Relaxed structures: Fm-3m NaF(100) on Pnma Ca3AsN(100)

6 cells of NaF(100) on 1 of Ca3AsN(100), with [011] along [001]; the film is strained by +4.2% and −1.5% in the plane and −0.3% along its normal. The learned potential PET-MAD placed the film on the substrate, for up to three pairs of terminations. DFT then relaxed up to 6 Å on each side of the interface, with the rest of the substrate held and the rest of the film rigid, and the same atoms of each slab alone.

The interface (14 As, 42 Ca, 48 F, 14 N and 48 Na atoms), relaxed in r2SCAN+rVV10:
166
Lattice="6.6993 0 0 0 9.4959 0 0 0 53.76" pbc="T T F"
Ca 1.332 4.791 6.622
Ca 1.332 9.459 6.62
Ca 3.675 7.122 7.733
Ca 3.407 2.374 7.814
N 3.221 4.778 7.777
N 3.221 9.465 7.776
As 0.198 2.375 7.917
As 0.127 7.126 7.991
Ca 5.29 0.105 9.127
Ca 5.29 4.642 9.128
Ca 1.936 4.881 9.738
Ca 1.935 9.361 9.736
As 3.398 2.375 11.034
Ca 0.187 2.374 11.103
N 6.686 4.754 11.113
Ca 6.471 7.122 11.104
N 6.686 9.49 11.113
As 3.365 7.123 11.228
Ca 4.825 0.17 12.562
Ca 4.825 4.578 12.562
Ca 1.475 4.918 12.961
Ca 1.475 9.326 12.961
As 6.693 2.374 14.348
N 3.35 0 14.434
N 3.35 4.748 14.434
Ca 3.583 7.122 14.405
Ca 3.116 2.374 14.463
As 0.006 7.122 14.52
Ca 5.224 0.17 15.907
Ca 5.224 4.578 15.907
Ca 1.874 4.918 16.306
Ca 1.874 9.326 16.306
As 3.356 2.374 17.693
Ca 6.466 7.122 17.75
N 0 0 17.779
Ca 0.234 2.374 17.808
N 0 4.748 17.779
As 3.343 7.122 17.865
Ca 4.825 0.17 19.252
Ca 4.825 4.578 19.252
Ca 1.475 4.918 19.651
Ca 1.475 9.326 19.651
As 6.693 2.374 21.038
N 3.35 0 21.124
N 3.35 4.748 21.124
Ca 3.583 7.122 21.095
Ca 3.116 2.374 21.154
As 0.006 7.122 21.21
Ca 5.224 0.17 22.597
Ca 5.224 4.578 22.597
Ca 1.874 4.918 22.996
Ca 1.874 9.326 22.996
As 3.336 2.376 24.346
Ca 0.242 2.365 24.46
N 0.015 4.73 24.467
As 3.321 7.111 24.536
Ca 6.518 7.111 24.478
N 0.009 9.493 24.459
Ca 4.754 0.152 25.799
Ca 4.795 4.573 25.861
Ca 1.424 4.815 26.434
Ca 1.421 9.378 26.424
As 6.653 2.354 27.572
Ca 3.342 7.087 27.66
As 6.595 7.076 27.686
N 3.493 0.008 27.784
Ca 3.032 2.359 27.825
N 3.506 4.691 27.837
Ca 5.451 0 28.834
Ca 5.414 4.655 28.997
Na 0.421 7.473 30.943
F 5.309 2.94 31.083
F 5.333 5.815 31.086
F 5.35 9.189 31.088
Na 3.577 1.192 31.238
Na 0.428 1.299 31.155
Na 3.601 7.544 31.226
F 2.044 2.776 31.323
Na 0.493 4.349 31.332
Na 3.515 4.389 31.252
F 1.965 9.119 31.311
F 2.007 5.973 31.352
F 0.309 1.227 33.461
F 3.702 1.189 33.486
Na 5.34 2.797 33.462
F 0.334 4.354 33.528
F 3.675 4.372 33.512
Na 5.361 5.939 33.459
F 0.297 7.517 33.456
F 3.714 7.538 33.476
Na 1.973 9.097 33.504
Na 5.384 9.112 33.459
Na 2.021 2.765 33.56
Na 1.998 5.981 33.553
Na 0.324 1.196 35.767
Na 3.694 1.185 35.772
F 2.012 2.769 35.788
F 5.355 2.775 35.762
Na 0.328 4.357 35.787
Na 3.69 4.361 35.782
F 2.009 5.949 35.786
F 5.358 5.94 35.763
Na 0.321 7.522 35.766
Na 3.696 7.528 35.768
F 2.003 9.104 35.762
F 5.365 9.107 35.759
F 0.335 1.192 38.051
F 3.684 1.192 38.051
Na 2.009 2.774 38.051
Na 5.359 2.774 38.051
F 0.335 4.357 38.051
F 3.684 4.357 38.051
Na 2.009 5.94 38.051
Na 5.359 5.94 38.051
F 0.335 7.522 38.051
F 3.684 7.522 38.051
Na 2.009 9.105 38.051
Na 5.359 9.105 38.051
Na 0.335 1.192 40.318
Na 3.684 1.192 40.318
F 2.009 2.774 40.318
F 5.359 2.774 40.318
Na 0.335 4.357 40.318
Na 3.684 4.357 40.318
F 2.009 5.94 40.318
F 5.359 5.94 40.318
Na 0.335 7.522 40.318
Na 3.684 7.522 40.318
F 2.009 9.105 40.318
F 5.359 9.105 40.318
F 0.335 1.192 42.585
F 3.684 1.192 42.585
Na 2.009 2.774 42.585
Na 5.359 2.774 42.585
F 0.335 4.357 42.585
F 3.684 4.357 42.585
Na 2.009 5.94 42.585
Na 5.359 5.94 42.585
F 0.335 7.522 42.585
F 3.684 7.522 42.585
Na 2.009 9.105 42.585
Na 5.359 9.105 42.585
Na 0.34 1.195 44.868
Na 3.69 1.195 44.868
F 2.016 2.778 44.863
F 5.365 2.778 44.863
Na 0.34 4.36 44.868
Na 3.69 4.36 44.868
F 2.016 5.944 44.863
F 5.365 5.944 44.863
Na 0.34 7.526 44.868
Na 3.69 7.526 44.868
F 2.016 9.109 44.863
F 5.365 9.109 44.863
Na 2.01 2.772 47.132
Na 5.36 2.772 47.132
Na 2.01 5.937 47.132
Na 5.36 5.937 47.132
Na 2.01 9.102 47.132
Na 5.36 9.102 47.132
F 0.337 1.19 47.165
F 3.687 1.19 47.165
F 0.337 4.355 47.165
F 3.687 4.355 47.165
F 0.337 7.521 47.165
F 3.687 7.521 47.165

The strained slab of Fm-3m NaF(100) alone (48 F and 48 Na atoms), relaxed in r2SCAN+rVV10:
96
Lattice="6.6993 0 0 0 9.4959 0 0 0 30.24" pbc="T T F"
F 2.019 2.747 7.148
F 5.368 2.747 7.148
F 2.018 5.912 7.149
F 5.368 5.912 7.148
F 2.018 9.077 7.148
F 5.368 9.078 7.147
Na 0.343 1.164 7.165
Na 3.694 1.164 7.164
Na 0.343 4.329 7.166
Na 3.692 4.33 7.164
Na 0.342 7.495 7.165
Na 3.694 7.495 7.165
F 0.343 1.165 9.437
F 3.693 1.165 9.437
Na 2.018 2.746 9.435
Na 5.366 2.748 9.433
F 0.343 4.33 9.437
F 3.693 4.33 9.437
Na 2.017 5.913 9.434
Na 5.367 5.912 9.433
F 0.343 7.496 9.437
F 3.693 7.496 9.437
Na 2.017 9.078 9.433
Na 5.368 9.078 9.433
Na 0.342 1.166 11.716
Na 3.692 1.165 11.716
F 2.018 2.748 11.716
F 5.368 2.749 11.716
Na 0.343 4.331 11.716
Na 3.692 4.331 11.716
F 2.018 5.914 11.716
F 5.368 5.914 11.716
Na 0.342 7.496 11.716
Na 3.692 7.496 11.716
F 2.018 9.079 11.715
F 5.368 9.079 11.716
F 0.344 1.167 13.995
F 3.693 1.167 13.995
Na 2.018 2.749 13.995
Na 5.368 2.749 13.995
F 0.344 4.332 13.995
F 3.693 4.332 13.995
Na 2.018 5.915 13.995
Na 5.368 5.915 13.995
F 0.344 7.497 13.995
F 3.693 7.497 13.995
Na 2.018 9.08 13.995
Na 5.368 9.08 13.995
Na 0.344 1.167 16.262
Na 3.693 1.167 16.262
F 2.018 2.749 16.262
F 5.368 2.749 16.262
Na 0.344 4.332 16.262
Na 3.693 4.332 16.262
F 2.018 5.915 16.262
F 5.368 5.915 16.262
Na 0.344 7.497 16.262
Na 3.693 7.497 16.262
F 2.018 9.08 16.262
F 5.368 9.08 16.262
F 0.344 1.167 18.529
F 3.693 1.167 18.529
Na 2.018 2.749 18.529
Na 5.368 2.749 18.529
F 0.344 4.332 18.529
F 3.693 4.332 18.529
Na 2.018 5.915 18.529
Na 5.368 5.915 18.529
F 0.344 7.497 18.529
F 3.693 7.497 18.529
Na 2.018 9.08 18.529
Na 5.368 9.08 18.529
Na 0.349 1.17 20.811
Na 3.699 1.17 20.811
F 2.025 2.753 20.807
F 5.375 2.753 20.807
Na 0.349 4.335 20.811
Na 3.699 4.335 20.811
F 2.025 5.919 20.807
F 5.375 5.919 20.807
Na 0.349 7.501 20.811
Na 3.699 7.501 20.811
F 2.025 9.084 20.807
F 5.375 9.084 20.807
F 0.346 1.165 23.109
F 3.696 1.165 23.109
Na 2.019 2.747 23.076
Na 5.369 2.747 23.076
F 0.346 4.33 23.109
F 3.696 4.33 23.109
Na 2.019 5.912 23.076
Na 5.369 5.912 23.076
F 0.346 7.496 23.109
F 3.696 7.496 23.109
Na 2.019 9.078 23.076
Na 5.369 9.078 23.076

The interface (14 As, 42 Ca, 48 F, 14 N and 48 Na atoms), relaxed in r2SCAN+rVV10:
166
Lattice="6.6993 0 0 0 9.4959 0 0 0 53.76" pbc="T T F"
Ca 5.583 0.003 6.522
Ca 1.184 4.774 6.608
Ca 3.209 2.331 7.701
N 3.094 4.74 7.736
Ca 3.469 7.116 7.734
N 3.674 9.48 7.666
As 0.074 2.322 7.929
As 0.004 7.115 7.954
Ca 5.177 4.609 9.123
Ca 1.653 9.379 9.328
Ca 4.991 0.146 9.532
Ca 1.873 4.861 9.714
As 3.349 2.382 11.024
Ca 0.226 2.372 11.108
N 6.664 4.745 11.112
Ca 6.502 7.112 11.069
As 3.325 7.176 11.144
N 0.008 9.489 11.127
Ca 4.825 0.17 12.556
Ca 4.825 4.578 12.556
Ca 1.475 4.918 12.955
Ca 1.475 9.326 12.955
As 6.693 2.374 14.342
N 3.35 0 14.428
N 3.35 4.748 14.428
Ca 3.583 7.122 14.399
Ca 3.116 2.374 14.458
As 0.006 7.122 14.514
Ca 5.224 0.17 15.901
Ca 5.224 4.578 15.901
Ca 1.874 4.918 16.3
Ca 1.874 9.326 16.3
As 3.356 2.374 17.688
Ca 6.466 7.122 17.744
N 0 0 17.773
Ca 0.234 2.374 17.803
N 0 4.748 17.773
As 3.343 7.122 17.859
Ca 4.825 0.17 19.247
Ca 4.825 4.578 19.247
Ca 1.475 4.918 19.645
Ca 1.475 9.326 19.645
As 6.693 2.374 21.033
N 3.35 0 21.119
Ca 3.116 2.374 21.148
N 3.35 4.748 21.119
Ca 3.583 7.122 21.089
As 0.006 7.122 21.204
Ca 5.224 0.17 22.592
Ca 5.224 4.578 22.592
Ca 1.874 4.918 22.991
Ca 1.874 9.326 22.991
As 3.364 2.31 24.424
N 0.014 4.747 24.45
Ca 6.483 7.125 24.444
N 0.005 0.003 24.452
Ca 0.194 2.381 24.497
As 3.34 7.126 24.538
Ca 4.784 4.645 25.802
Ca 1.693 9.352 26.067
Ca 5.089 0.105 26.249
Ca 1.46 4.882 26.447
As 0.002 2.358 27.621
Ca 3.214 2.37 27.681
Ca 3.5 7.16 27.728
As 6.619 7.175 27.656
N 3.536 4.747 27.79
N 3.083 0.004 27.934
Ca 5.468 4.704 28.875
Ca 1.202 9.476 29.11
Na 3.465 9.443 31.042
F 1.56 1.339 31.132
F 5.034 4.686 31.117
F 1.564 8.049 31.129
Na 0.006 2.99 31.187
Na 3.212 3.115 31.217
Na 3.195 6.249 31.201
Na 0.009 6.393 31.188
F 1.547 4.684 31.345
F 4.924 1.588 31.39
F 4.904 7.779 31.381
Na 6.389 9.424 31.498
Na 1.617 1.494 33.52
F 3.252 3.119 33.516
F 6.633 3.074 33.524
Na 4.972 4.686 33.474
F 3.249 6.248 33.513
F 6.633 6.298 33.519
Na 1.621 7.876 33.519
F 3.278 9.435 33.541
Na 4.912 1.547 33.601
Na 1.569 4.684 33.559
Na 4.905 7.82 33.597
F 6.609 9.43 33.63
F 1.599 1.52 35.821
F 4.934 1.525 35.847
Na 3.263 3.11 35.82
Na 6.619 3.096 35.819
F 1.586 4.683 35.831
F 4.947 4.683 35.795
Na 3.262 6.254 35.819
Na 6.62 6.27 35.817
F 1.6 7.845 35.821
F 4.933 7.84 35.845
Na 3.264 9.431 35.832
Na 6.618 9.43 35.853
Na 1.591 1.517 38.106
Na 4.941 1.517 38.106
F 3.266 3.1 38.106
F 6.616 3.1 38.106
Na 1.591 4.682 38.106
Na 4.941 4.682 38.106
F 3.266 6.265 38.106
F 6.616 6.265 38.106
Na 1.591 7.848 38.106
Na 4.941 7.848 38.106
F 3.266 9.43 38.106
F 6.616 9.43 38.106
F 1.591 1.517 40.373
F 4.941 1.517 40.373
Na 3.266 3.1 40.373
Na 6.616 3.1 40.373
F 1.591 4.682 40.373
F 4.941 4.682 40.373
Na 3.266 6.265 40.373
Na 6.616 6.265 40.373
F 1.591 7.848 40.373
F 4.941 7.848 40.373
Na 3.266 9.43 40.373
Na 6.616 9.43 40.373
Na 1.591 1.517 42.64
Na 4.941 1.517 42.64
F 3.266 3.1 42.64
F 6.616 3.1 42.64
Na 1.591 4.682 42.64
Na 4.941 4.682 42.64
F 3.266 6.265 42.64
F 6.616 6.265 42.64
Na 1.591 7.848 42.64
Na 4.941 7.848 42.64
F 3.266 9.43 42.64
F 6.616 9.43 42.64
F 1.598 1.521 44.918
F 4.948 1.521 44.918
Na 3.272 3.103 44.922
Na 6.621 3.103 44.922
F 1.598 4.686 44.918
F 4.948 4.686 44.918
Na 3.272 6.268 44.922
Na 6.621 6.268 44.922
F 1.598 7.852 44.918
F 4.948 7.852 44.918
Na 3.272 9.434 44.922
Na 6.621 9.434 44.922
Na 1.592 1.515 47.187
Na 4.942 1.515 47.187
F 3.269 3.098 47.22
F 6.618 3.098 47.22
Na 1.592 4.68 47.187
Na 4.942 4.68 47.187
F 3.269 6.263 47.22
F 6.618 6.263 47.22
Na 1.592 7.845 47.187
Na 4.942 7.845 47.187
F 3.269 9.429 47.22
F 6.618 9.429 47.22
